Relaxed structures from a DFT study of HCOOH adsorbed on Ru(10-15)

They can include metastable forms and reference structures, such as a clean host or a free molecule. Learned potentials proposed many of the starting structures, and made any amorphous part.

A slab (CH2O2Ru80), relaxed in rev-vdW-DF2 with the first 40 atoms held:
85
Lattice="12.5651 0 0 -1.1695 10.7792 0 0 0 25" pbc="T T F"
Ru 6.883 0.747 6
Ru 6.591 3.442 6
Ru 6.299 6.136 6
Ru 6.006 8.831 6
Ru 0.308 0.034 6.134
Ru 0.016 2.728 6.134
Ru -0.276 5.423 6.134
Ru -0.569 8.118 6.134
Ru 4.544 1.856 6.803
Ru 4.252 4.551 6.803
Ru 3.96 7.246 6.803
Ru 3.667 9.941 6.803
Ru 10.535 1.143 6.937
Ru 10.242 3.838 6.937
Ru 9.95 6.533 6.937
Ru 9.657 9.227 6.937
Ru 2.498 0.271 7.607
Ru 2.205 2.966 7.607
Ru 1.913 5.661 7.607
Ru 1.621 8.355 7.607
Ru 8.196 2.252 7.741
Ru 7.903 4.947 7.741
Ru 7.611 7.642 7.741
Ru 7.318 10.337 7.741
Ru 0.159 1.381 8.411
Ru -0.134 4.075 8.411
Ru -0.426 6.77 8.411
Ru -0.718 9.465 8.411
Ru 6.149 0.667 8.544
Ru 5.857 3.362 8.544
Ru 5.564 6.057 8.544
Ru 5.272 8.752 8.544
Ru 10.385 2.49 9.214
Ru 10.092 5.185 9.214
Ru 9.8 7.88 9.214
Ru 9.508 10.574 9.214
Ru 3.81 1.777 9.348
Ru 3.518 4.471 9.348
Ru 3.225 7.166 9.348
Ru 2.933 9.861 9.348
Ru 8.35 0.906 10.017
Ru 8.054 3.6 10.011
Ru 7.767 6.295 10.007
Ru 7.469 8.985 10.015
Ru 1.773 0.189 10.116
Ru 1.47 2.887 10.109
Ru 1.184 5.579 10.114
Ru 0.893 8.274 10.115
Ru 5.988 2.001 10.811
Ru 5.708 4.705 10.79
Ru 5.415 7.406 10.789
Ru 5.128 10.099 10.769
Ru 11.963 1.297 10.936
Ru 11.676 3.996 10.935
Ru 11.382 6.688 10.937
Ru 11.094 9.382 10.936
Ru 3.942 0.432 11.642
Ru 3.623 3.117 11.627
Ru 9.619 2.405 11.746
Ru 9.337 5.102 11.743
Ru 3.336 5.82 11.65
Ru 9.048 7.795 11.739
Ru 3.06 8.517 11.651
Ru 8.742 10.485 11.747
Ru 1.572 1.53 12.315
Ru 1.283 4.229 12.324
Ru 0.994 6.92 12.325
Ru 0.701 9.621 12.325
Ru 7.581 0.807 12.459
Ru 7.243 3.512 12.475
Ru 6.967 6.203 12.464
Ru 6.645 8.915 12.475
Ru 11.89 2.65 13.079
Ru 11.595 5.349 13.081
Ru 11.309 8.044 13.081
Ru 11.012 10.739 13.083
Ru 5.03 4.659 13.217
Ru 4.747 7.301 13.224
Ru 5.338 1.992 13.323
Ru 4.401 9.977 13.291
H 3.438 1.104 14.961
C 5.394 0.984 15.188
O 4.143 10.442 15.214
O 4.162 1.708 15.254
H 6.12 1.457 15.868

A slab (CH2O2Ru80), relaxed in rev-vdW-DF2 with the first 40 atoms held:
85
Lattice="12.5651 0 0 -1.1695 10.7792 0 0 0 25" pbc="T T F"
Ru 6.883 0.747 6
Ru 6.591 3.442 6
Ru 6.299 6.136 6
Ru 6.006 8.831 6
Ru 0.308 0.034 6.134
Ru 0.016 2.728 6.134
Ru -0.276 5.423 6.134
Ru -0.569 8.118 6.134
Ru 4.544 1.856 6.803
Ru 4.252 4.551 6.803
Ru 3.96 7.246 6.803
Ru 3.667 9.941 6.803
Ru 10.535 1.143 6.937
Ru 10.242 3.838 6.937
Ru 9.95 6.533 6.937
Ru 9.657 9.227 6.937
Ru 2.498 0.271 7.607
Ru 2.205 2.966 7.607
Ru 1.913 5.661 7.607
Ru 1.621 8.355 7.607
Ru 8.196 2.252 7.741
Ru 7.903 4.947 7.741
Ru 7.611 7.642 7.741
Ru 7.318 10.337 7.741
Ru 0.159 1.381 8.411
Ru -0.134 4.075 8.411
Ru -0.426 6.77 8.411
Ru -0.718 9.465 8.411
Ru 6.149 0.667 8.544
Ru 5.857 3.362 8.544
Ru 5.564 6.057 8.544
Ru 5.272 8.752 8.544
Ru 10.385 2.49 9.214
Ru 10.092 5.185 9.214
Ru 9.8 7.88 9.214
Ru 9.508 10.574 9.214
Ru 3.81 1.777 9.348
Ru 3.518 4.471 9.348
Ru 3.225 7.166 9.348
Ru 2.933 9.861 9.348
Ru 8.351 0.906 10.011
Ru 8.054 3.597 10.007
Ru 7.762 6.293 10.007
Ru 7.469 8.992 10.007
Ru 1.769 0.192 10.114
Ru 1.474 2.893 10.114
Ru 1.18 5.583 10.117
Ru 0.888 8.278 10.114
Ru 6.004 2.017 10.795
Ru 5.709 4.71 10.795
Ru 5.416 7.402 10.793
Ru 5.128 10.1 10.792
Ru 11.97 1.29 10.941
Ru 11.678 3.997 10.943
Ru 11.095 9.38 10.947
Ru 11.397 6.686 10.95
Ru 3.931 0.429 11.642
Ru 3.639 3.122 11.642
Ru 3.339 5.814 11.648
Ru 3.053 8.511 11.646
Ru 9.631 2.411 11.74
Ru 9.34 5.092 11.707
Ru 9.037 7.791 11.72
Ru 8.757 10.483 11.742
Ru 1.585 1.54 12.317
Ru 1.269 4.233 12.333
Ru 1.01 6.928 12.32
Ru 0.744 9.652 12.319
Ru 7.55 0.818 12.47
Ru 7.259 3.514 12.47
Ru 6.96 6.212 12.468
Ru 6.676 8.902 12.468
Ru 11.889 2.617 13.088
Ru 11.631 5.371 13.129
Ru 11.295 8.049 13.145
Ru 11.039 10.756 13.083
Ru 5.325 1.94 13.231
Ru 5.032 4.636 13.23
Ru 4.74 7.331 13.229
Ru 4.445 10.026 13.23
C 10.563 6.955 14.846
O 10.962 5.708 14.997
H 9.517 7.202 15.075
O 11.432 7.966 15.38
H -0.275 7.532 15.588

A slab (CH2O2Ru80), relaxed in rev-vdW-DF2 with the first 40 atoms held:
85
Lattice="12.5651 0 0 -1.1695 10.7792 0 0 0 25" pbc="T T F"
Ru 6.883 0.747 6
Ru 6.591 3.442 6
Ru 6.299 6.136 6
Ru 6.006 8.831 6
Ru 0.308 0.034 6.134
Ru 0.016 2.728 6.134
Ru -0.276 5.423 6.134
Ru -0.569 8.118 6.134
Ru 4.544 1.856 6.803
Ru 4.252 4.551 6.803
Ru 3.96 7.246 6.803
Ru 3.667 9.941 6.803
Ru 10.535 1.143 6.937
Ru 10.242 3.838 6.937
Ru 9.95 6.533 6.937
Ru 9.657 9.227 6.937
Ru 2.498 0.271 7.607
Ru 2.205 2.966 7.607
Ru 1.913 5.661 7.607
Ru 1.621 8.355 7.607
Ru 8.196 2.252 7.741
Ru 7.903 4.947 7.741
Ru 7.611 7.642 7.741
Ru 7.318 10.337 7.741
Ru 0.159 1.381 8.411
Ru -0.134 4.075 8.411
Ru -0.426 6.77 8.411
Ru -0.718 9.465 8.411
Ru 6.149 0.667 8.544
Ru 5.857 3.362 8.544
Ru 5.564 6.057 8.544
Ru 5.272 8.752 8.544
Ru 10.385 2.49 9.214
Ru 10.092 5.185 9.214
Ru 9.8 7.88 9.214
Ru 9.508 10.574 9.214
Ru 3.81 1.777 9.348
Ru 3.518 4.471 9.348
Ru 3.225 7.166 9.348
Ru 2.933 9.861 9.348
Ru 8.347 0.904 10.014
Ru 8.045 3.599 10.017
Ru 7.761 6.295 10.011
Ru 7.471 8.988 10.007
Ru 1.769 0.189 10.113
Ru 1.472 2.887 10.111
Ru 1.183 5.582 10.114
Ru 0.893 8.276 10.113
Ru 5.999 2.009 10.793
Ru 5.714 4.712 10.787
Ru 5.416 7.401 10.788
Ru 5.126 10.103 10.79
Ru 11.969 1.298 10.935
Ru 11.673 3.994 10.934
Ru 11.385 6.689 10.934
Ru 11.093 9.385 10.934
Ru 3.627 3.124 11.614
Ru 3.34 5.815 11.643
Ru 3.933 0.448 11.656
Ru 9.618 2.412 11.744
Ru 9.327 5.098 11.748
Ru 9.044 7.794 11.743
Ru 3.05 8.511 11.661
Ru 8.749 10.492 11.744
Ru 1.579 1.536 12.319
Ru 1.279 4.229 12.324
Ru 0.995 6.923 12.325
Ru 0.702 9.619 12.325
Ru 7.579 0.802 12.466
Ru 7.26 3.511 12.464
Ru 6.967 6.207 12.467
Ru 6.677 8.9 12.465
Ru 11.886 2.653 13.079
Ru 11.591 5.349 13.078
Ru 11.301 8.043 13.078
Ru 11.01 10.739 13.079
Ru 4.742 7.337 13.217
Ru 4.452 9.999 13.222
Ru 5.271 1.898 13.303
Ru 4.973 4.665 13.253
C 4.75 2.931 15.139
O 5.508 1.905 15.367
H 3.686 2.948 15.415
O 5.296 4.238 15.416
H 6.265 4.121 15.539

A slab (CH2O2Ru80), relaxed in rev-vdW-DF2 with the first 40 atoms held:
85
Lattice="12.5651 0 0 -1.1695 10.7792 0 0 0 25" pbc="T T F"
Ru 6.883 0.747 6
Ru 6.591 3.442 6
Ru 6.299 6.136 6
Ru 6.006 8.831 6
Ru 0.308 0.034 6.134
Ru 0.016 2.728 6.134
Ru -0.276 5.423 6.134
Ru -0.569 8.118 6.134
Ru 4.544 1.856 6.803
Ru 4.252 4.551 6.803
Ru 3.96 7.246 6.803
Ru 3.667 9.941 6.803
Ru 10.535 1.143 6.937
Ru 10.242 3.838 6.937
Ru 9.95 6.533 6.937
Ru 9.657 9.227 6.937
Ru 2.498 0.271 7.607
Ru 2.205 2.966 7.607
Ru 1.913 5.661 7.607
Ru 1.621 8.355 7.607
Ru 8.196 2.252 7.741
Ru 7.903 4.947 7.741
Ru 7.611 7.642 7.741
Ru 7.318 10.337 7.741
Ru 0.159 1.381 8.411
Ru -0.134 4.075 8.411
Ru -0.426 6.77 8.411
Ru -0.718 9.465 8.411
Ru 6.149 0.667 8.544
Ru 5.857 3.362 8.544
Ru 5.564 6.057 8.544
Ru 5.272 8.752 8.544
Ru 10.385 2.49 9.214
Ru 10.092 5.185 9.214
Ru 9.8 7.88 9.214
Ru 9.508 10.574 9.214
Ru 3.81 1.777 9.348
Ru 3.518 4.471 9.348
Ru 3.225 7.166 9.348
Ru 2.933 9.861 9.348
Ru 8.348 0.906 10.008
Ru 8.056 3.602 10.008
Ru 7.763 6.294 10.008
Ru 7.471 8.992 10.01
Ru 1.767 0.188 10.114
Ru 1.477 2.887 10.11
Ru 1.181 5.582 10.114
Ru 0.891 8.276 10.113
Ru 6.002 2.015 10.796
Ru 5.711 4.711 10.795
Ru 5.414 7.403 10.793
Ru 5.123 10.101 10.793
Ru 11.966 1.303 10.935
Ru 11.676 3.988 10.937
Ru 11.391 6.699 10.939
Ru 11.101 9.375 10.942
Ru 3.926 0.427 11.646
Ru 3.638 3.121 11.646
Ru 3.34 5.816 11.647
Ru 3.05 8.51 11.648
Ru 9.627 2.408 11.745
Ru 9.336 5.104 11.736
Ru 9.047 7.797 11.733
Ru 8.754 10.491 11.742
Ru 1.586 1.535 12.317
Ru 1.29 4.228 12.32
Ru 0.996 6.923 12.325
Ru 0.705 9.619 12.326
Ru 7.551 0.821 12.47
Ru 7.26 3.515 12.469
Ru 6.965 6.212 12.47
Ru 6.667 8.903 12.469
Ru 11.895 2.649 13.084
Ru 11.6 5.326 13.076
Ru 11.306 8.043 13.125
Ru 11.021 10.764 13.075
Ru 5.322 1.941 13.231
Ru 5.03 4.636 13.23
Ru 4.739 7.33 13.229
Ru 4.445 10.026 13.229
H 8.882 9.033 14.271
O 10.809 7.865 15.172
O 8.782 8.898 15.275
C 9.791 8.241 15.775
H 9.681 8.03 16.849

A slab (CH2O2Ru80), relaxed in rev-vdW-DF2 with the first 40 atoms held:
85
Lattice="12.5651 0 0 -1.1695 10.7792 0 0 0 25" pbc="T T F"
Ru 6.883 0.747 6
Ru 6.591 3.442 6
Ru 6.299 6.136 6
Ru 6.006 8.831 6
Ru 0.308 0.034 6.134
Ru 0.016 2.728 6.134
Ru -0.276 5.423 6.134
Ru -0.569 8.118 6.134
Ru 4.544 1.856 6.803
Ru 4.252 4.551 6.803
Ru 3.96 7.246 6.803
Ru 3.667 9.941 6.803
Ru 10.535 1.143 6.937
Ru 10.242 3.838 6.937
Ru 9.95 6.533 6.937
Ru 9.657 9.227 6.937
Ru 2.498 0.271 7.607
Ru 2.205 2.966 7.607
Ru 1.913 5.661 7.607
Ru 1.621 8.355 7.607
Ru 8.196 2.252 7.741
Ru 7.903 4.947 7.741
Ru 7.611 7.642 7.741
Ru 7.318 10.337 7.741
Ru 0.159 1.381 8.411
Ru -0.134 4.075 8.411
Ru -0.426 6.77 8.411
Ru -0.718 9.465 8.411
Ru 6.149 0.667 8.544
Ru 5.857 3.362 8.544
Ru 5.564 6.057 8.544
Ru 5.272 8.752 8.544
Ru 10.385 2.49 9.214
Ru 10.092 5.185 9.214
Ru 9.8 7.88 9.214
Ru 9.508 10.574 9.214
Ru 3.81 1.777 9.348
Ru 3.518 4.471 9.348
Ru 3.225 7.166 9.348
Ru 2.933 9.861 9.348
Ru 8.345 0.904 10.015
Ru 8.053 3.599 10.018
Ru 7.765 6.296 10.012
Ru 7.473 8.993 10.005
Ru 1.769 0.191 10.114
Ru 1.475 2.886 10.111
Ru 1.18 5.582 10.116
Ru 0.888 8.274 10.112
Ru 6.002 2.017 10.778
Ru 5.709 4.714 10.77
Ru 5.417 7.396 10.797
Ru 5.122 10.102 10.79
Ru 11.969 1.299 10.935
Ru 11.675 3.993 10.936
Ru 11.383 6.689 10.934
Ru 11.092 9.385 10.935
Ru 3.633 3.127 11.627
Ru 3.338 5.816 11.639
Ru 3.037 8.52 11.647
Ru 3.934 0.431 11.653
Ru 9.621 2.406 11.744
Ru 9.329 5.099 11.745
Ru 9.036 7.796 11.745
Ru 8.751 10.495 11.742
Ru 1.579 1.538 12.321
Ru 1.293 4.226 12.319
Ru 0.985 6.927 12.327
Ru 0.701 9.615 12.326
Ru 7.53 0.824 12.471
Ru 7.266 3.51 12.462
Ru 6.987 6.217 12.482
Ru 6.679 8.907 12.46
Ru 11.89 2.654 13.082
Ru 11.593 5.346 13.079
Ru 11.297 8.046 13.078
Ru 11.011 10.74 13.079
Ru 4.728 7.384 13.232
Ru 4.456 9.993 13.223
Ru 5.276 1.92 13.265
Ru 5.001 4.615 13.324
H 5.795 6.086 14.081
C 5.085 3.745 15.148
O 5.314 2.495 15.278
O 4.849 4.431 16.274
H 4.88 3.798 17.029
